Relaxed structures: C2/c CaGa4O7(100) on P-4m2 AlInAs2(001) [zincblende (100)]

2 cells of CaGa4O7(100) on 6 of AlInAs2(001), with [001] along [110]; the film is strained by +4.2% and −3.7% in the plane and +0.3% along its normal. The learned potential PET-MAD placed the film on the substrate, for up to three pairs of terminations. DFT then relaxed up to 6 Å on each side of the interface, with the rest of the substrate held and the rest of the film rigid, and the same atoms of each slab alone.

The interface (24 Al, 48 As, 12 Ca, 48 Ga, 24 In and 84 O atoms), relaxed in r2SCAN+rVV10:
240
Lattice="4.1398 4.1398 0 -12.4194 12.4194 0 0 0 56" pbc="T T F"
In -0.003 0.006 7.514
In -4.143 4.146 7.514
In -8.283 8.286 7.514
As 0 2.473 7.714
As 0.002 5.818 7.714
As -4.14 6.612 7.714
As -4.138 9.958 7.714
As -8.28 10.752 7.714
As -8.277 14.098 7.714
Al -2.069 6.206 9.141
Al 2.068 6.207 9.143
Al -6.209 10.346 9.141
Al -2.072 10.347 9.143
Al -10.349 14.486 9.141
Al -6.212 14.487 9.143
As -2.086 4.137 10.516
As 2.087 4.136 10.515
As -6.225 8.277 10.516
As -2.053 8.275 10.515
As -10.365 12.417 10.516
As -6.192 12.415 10.515
In 0 0 12.113
In -4.14 4.14 12.113
In 0 4.14 12.113
In -8.28 8.28 12.113
In -4.14 8.28 12.113
In -8.28 12.419 12.113
As 0 2.07 13.714
As -4.14 6.21 13.714
As 0 6.21 13.714
As -8.28 10.35 13.714
As -4.14 10.35 13.714
As -8.28 14.489 13.714
Al -2.07 2.07 15.062
Al 2.07 2.07 15.062
Al -6.21 6.21 15.062
Al -2.07 6.21 15.062
Al -10.35 10.35 15.062
Al -6.21 10.35 15.062
As -2.07 4.14 16.41
As 2.07 4.14 16.41
As -6.21 8.28 16.41
As -2.07 8.28 16.41
As -10.35 12.419 16.41
As -6.21 12.419 16.41
In 0 0 18.011
In -4.14 4.14 18.011
In 0 4.14 18.011
In -8.28 8.28 18.011
In -4.14 8.28 18.011
In -8.28 12.419 18.011
As 0 2.07 19.612
As -4.14 6.21 19.612
As 0 6.21 19.612
As -8.28 10.35 19.612
As -4.14 10.35 19.612
As -8.28 14.489 19.612
Al -2.07 2.07 20.96
Al 2.07 2.07 20.96
Al -6.21 6.21 20.96
Al -2.07 6.21 20.96
Al -10.35 10.35 20.96
Al -6.21 10.35 20.96
As -2.07 4.14 22.308
As 2.07 4.14 22.308
As -6.21 8.28 22.308
As -2.07 8.28 22.308
As -10.35 12.419 22.308
As -6.21 12.419 22.308
In 0 0 23.909
In -4.14 4.14 23.909
In 0 4.14 23.909
In -8.28 8.28 23.909
In -4.14 8.28 23.909
In -8.28 12.419 23.909
As -0.098 2.075 25.46
As -4.054 10.343 25.492
As -8.249 10.386 25.488
As -8.303 14.444 25.47
As -4.096 6.215 25.558
As -0.038 6.218 25.578
Al 1.966 2.14 26.744
Al -6.127 10.285 26.786
Al -10.354 10.355 26.772
Al -6.145 6.228 26.936
Al -2.081 6.197 27.038
Al 2.043 6.182 26.958
As 2.495 4.019 28.146
As -10.816 12.406 28.137
In -8.313 12.461 28.072
As -6.618 8.352 28.21
As -5.809 12.442 28.151
As -2.168 4.105 28.447
As -1.983 8.356 28.485
In 0.255 3.747 29.388
In -4.419 8.955 29.402
Ca 0.346 6.94 30.735
O -4.216 10.711 30.714
O 0.144 2.163 30.796
Ca -5.863 6.171 30.791
O 1.145 4.93 30.962
Ca -10.692 13.137 30.988
Ca -5.807 12.27 31.075
O -5.436 8.315 31.382
O -9.545 14.808 32.026
O -4.345 4.973 32.05
O -2.88 8.713 32.054
O -8.458 9.499 32.053
O -7.913 12.506 32.092
Ga 1.963 3.977 32.244
O -10.693 11.176 32.161
O -2.265 3.371 32.301
O -1.35 6.306 32.251
Ga -4.281 9.778 32.332
Ga -0.693 2.532 32.354
Ga -6.893 8.669 32.423
Ga -2.617 5.095 32.722
Ga -7.967 14.281 32.731
Ga -8.939 11.112 32.757
Ga -1.472 8.013 32.878
O 3.224 5.009 33.208
O -5.882 10.054 33.282
O -3.152 11.206 33.26
O 0.535 3.505 33.36
O -2.813 5.311 34.602
O -9.02 11.335 34.616
O -7.704 14.154 34.597
O -1.41 8.024 34.716
Ga -0.66 0.827 35.068
Ga 0.409 3.895 35.146
Ga -6.914 7.012 35.079
Ga -5.865 10.151 35.15
Ga -10.675 11.191 35.531
Ga -7.885 12.54 35.543
Ga -4.384 5.086 35.588
Ga -1.596 6.368 35.575
O -7.011 8.796 35.644
O -11.379 12.84 35.601
O -0.742 2.569 35.72
O 2.181 3.84 35.728
O 0.003 5.577 35.707
O -5.225 6.675 35.664
O -4.095 10.013 35.688
O -6.248 11.825 35.722
O -2.587 6.589 37.097
Ca 1.568 6.595 37.104
Ca -4.19 8.219 37.096
O -0.038 8.224 37.101
O -8.797 12.799 37.097
Ca -4.642 12.804 37.104
Ca -10.4 14.429 37.096
O -6.248 14.434 37.101
O -1.56 4.045 38.54
O -2.608 9.239 38.525
O -7.769 10.255 38.54
O -8.818 15.449 38.525
O 0.214 1.891 38.553
O 1.448 4.783 38.557
O -5.996 8.101 38.553
Ga -0.966 8.515 38.647
O -4.762 10.993 38.557
Ga -7.176 14.725 38.647
Ga -2.285 5.685 38.653
Ga -8.494 11.895 38.653
Ga 0.112 3.65 39.14
Ga 3.213 4.7 39.133
Ga -6.098 9.86 39.14
Ga -2.996 10.909 39.133
O -1.107 6.87 39.542
O -7.316 13.08 39.542
O -3.928 5.543 39.551
O -10.138 11.753 39.551
O 0.347 3.599 41.004
O 3.169 4.926 40.997
O -5.863 9.809 41.004
O -3.041 11.136 40.997
Ga -3.972 5.771 41.414
Ga -0.87 6.819 41.406
Ga -10.182 11.981 41.414
Ga -7.08 13.029 41.406
Ga 0.207 1.953 41.899
Ga 1.524 4.784 41.892
Ga -6.003 8.163 41.899
Ga -4.686 10.994 41.892
O -2.208 5.689 41.99
O 0.801 6.426 42.005
O -4.361 7.441 42.02
O -0.973 8.579 41.993
O -8.418 11.898 41.99
O -5.409 12.636 42.005
O -10.571 13.651 42.02
O -7.183 14.789 41.993
O -0.722 2.245 43.444
Ca -2.325 3.875 43.443
O 1.827 3.88 43.448
O -6.931 8.455 43.444
Ca -8.535 10.084 43.443
O -4.383 10.089 43.448
Ca -2.777 8.46 43.451
Ca -8.986 14.67 43.451
O -0.718 4.913 44.772
O -5.937 5.973 44.82
O -6.928 11.123 44.772
O -12.146 12.182 44.82
O 0.015 7.949 44.86
O -6.195 14.158 44.86
Ga 0.961 4.198 45.036
Ga -5.249 10.408 45.036
Ga -0.438 1.435 45.075
Ga -6.648 7.644 45.075
O -2.908 6.806 45.299
O -9.118 13.016 45.299
Ga -0.996 6.532 45.437
Ga -7.206 12.742 45.437
Ga -4.341 5.537 45.47
Ga -10.551 11.746 45.47
O 0.821 2.555 45.844
O -5.388 8.765 45.844
O 2.025 5.486 45.862
O -4.184 11.696 45.862
O -3.915 5.436 47.309
O -1.108 6.911 47.283
O -10.125 11.645 47.309
O -7.318 13.121 47.283
Ga -2.96 7.063 47.378
Ga -9.169 13.273 47.378
Ga 0.835 2.613 47.835
Ga -5.375 8.822 47.835
Ga 2.15 5.404 47.876
Ga 0.341 7.856 47.881
Ga -4.06 11.614 47.876
Ga -5.869 14.066 47.881
O -0.213 1.167 48.013
O -6.423 7.377 48.013
O 0.711 4.374 48.113
O -5.499 10.584 48.113
O -3.614 8.42 48.204
O -9.823 14.63 48.204
O -2.379 2.985 48.482
O -8.588 9.195 48.482

The strained slab of C2/c CaGa4O7(100) alone (12 Ca, 48 Ga and 84 O atoms), relaxed in r2SCAN+rVV10:
144
Lattice="4.1398 4.1398 0 -12.4194 12.4194 0 0 0 30.72" pbc="T T F"
O 0.414 2.305 6.537
O 1.878 4.976 6.537
O -5.795 8.514 6.537
O -4.331 11.185 6.537
Ca 0.081 6.12 7.406
Ca -4.655 6.718 7.412
Ca -6.129 12.33 7.406
Ca -10.865 12.928 7.41
Ga -1.053 1.85 7.511
Ga 1.424 3.513 7.516
Ga -7.263 8.06 7.511
Ga -4.785 9.723 7.517
O -2.167 6.243 7.875
O -0.397 8.61 7.879
O -8.377 12.453 7.875
O -6.606 14.82 7.879
O -2.26 3.055 8.114
O -3.587 8.516 8.134
O -8.469 9.265 8.113
O -9.796 14.726 8.131
Ga -2.765 4.665 8.629
Ga -1.971 8.01 8.636
Ga -8.975 10.875 8.629
Ga -8.181 14.22 8.636
O -0.258 0.754 8.785
O 0.326 4.312 8.788
O -6.468 6.963 8.785
O -5.884 10.522 8.788
O -2.875 5.099 10.408
O -1.533 7.896 10.415
O -9.084 11.308 10.409
O -7.743 14.106 10.415
Ga -0.601 0.86 10.605
Ga 0.435 3.964 10.608
Ga -6.81 7.07 10.605
Ga -5.774 10.174 10.608
O -0.713 2.622 11.21
O 2.198 3.852 11.209
O -6.923 8.832 11.21
O -4.012 10.062 11.21
Ga -4.53 4.992 11.302
Ga -1.643 6.237 11.303
Ga -10.739 11.201 11.302
Ga -7.853 12.447 11.303
O -0.002 5.566 11.419
O -5.205 6.631 11.409
O -6.212 11.776 11.419
O -11.415 12.841 11.409
O -2.574 6.582 12.802
Ca 1.581 6.588 12.809
Ca -4.177 8.212 12.802
O -0.025 8.217 12.807
O -8.784 12.792 12.802
Ca -4.629 12.797 12.809
Ca -10.387 14.422 12.802
O -6.235 14.427 12.807
O -1.547 4.038 14.245
O -2.595 9.232 14.231
O -7.756 10.248 14.245
O -8.805 15.442 14.231
O 0.227 1.884 14.258
O 1.461 4.776 14.262
O -5.983 8.094 14.258
O -4.749 10.986 14.262
Ga -2.272 5.678 14.359
Ga -0.953 8.508 14.352
Ga -8.481 11.888 14.359
Ga -7.163 14.718 14.352
Ga 0.125 3.643 14.845
Ga 3.226 4.693 14.839
Ga -6.085 9.853 14.845
Ga -2.983 10.902 14.839
O -1.094 6.863 15.247
O -7.303 13.073 15.247
O -3.915 5.536 15.256
O -10.125 11.746 15.256
O 0.36 3.592 16.709
O 3.182 4.919 16.702
O -5.849 9.802 16.709
O -3.028 11.129 16.702
Ga -3.959 5.764 17.119
Ga -0.857 6.812 17.111
Ga -10.169 11.974 17.119
Ga -7.067 13.022 17.111
Ga 0.22 1.946 17.604
Ga 1.537 4.777 17.598
Ga -5.99 8.156 17.604
Ga -4.673 10.987 17.598
O -2.195 5.682 17.695
O 0.814 6.419 17.71
O -4.348 7.435 17.725
O -0.96 8.572 17.698
O -8.405 11.891 17.695
O -5.396 12.629 17.71
O -10.558 13.644 17.725
O -7.17 14.781 17.698
O -0.709 2.238 19.149
Ca -2.312 3.868 19.149
O -6.918 8.448 19.149
Ca -8.522 10.077 19.149
O 1.84 3.873 19.153
Ca -2.764 8.453 19.156
O -4.37 10.082 19.153
Ca -8.973 14.663 19.156
O -0.705 4.906 20.477
O -5.924 5.966 20.525
O -6.915 11.116 20.477
O -12.133 12.175 20.525
O 0.028 7.942 20.565
O -6.182 14.151 20.565
Ga 0.974 4.191 20.742
Ga -5.236 10.401 20.742
Ga -0.425 1.428 20.78
Ga -6.635 7.637 20.78
O -2.895 6.799 21.004
O -9.105 13.009 21.004
Ga -0.983 6.525 21.143
Ga -7.193 12.735 21.143
Ga -4.328 5.529 21.176
Ga -10.538 11.739 21.176
O 0.834 2.548 21.55
O -5.375 8.758 21.55
O 2.038 5.479 21.567
O -4.171 11.689 21.567
O -3.902 5.429 23.015
O -1.095 6.904 22.988
O -10.112 11.638 23.015
O -7.305 13.114 22.988
Ga -2.947 7.056 23.084
Ga -9.156 13.266 23.084
Ga 0.848 2.606 23.54
Ga -5.362 8.815 23.54
Ga 2.163 5.397 23.581
Ga 0.354 7.849 23.586
Ga -4.047 11.607 23.581
Ga -5.856 14.059 23.586
O -0.2 1.161 23.718
O -6.41 7.37 23.718
O 0.724 4.367 23.819
O -5.486 10.577 23.819
O -3.601 8.413 23.909
O -9.81 14.623 23.909
O -2.366 2.978 24.187
O -8.575 9.188 24.187
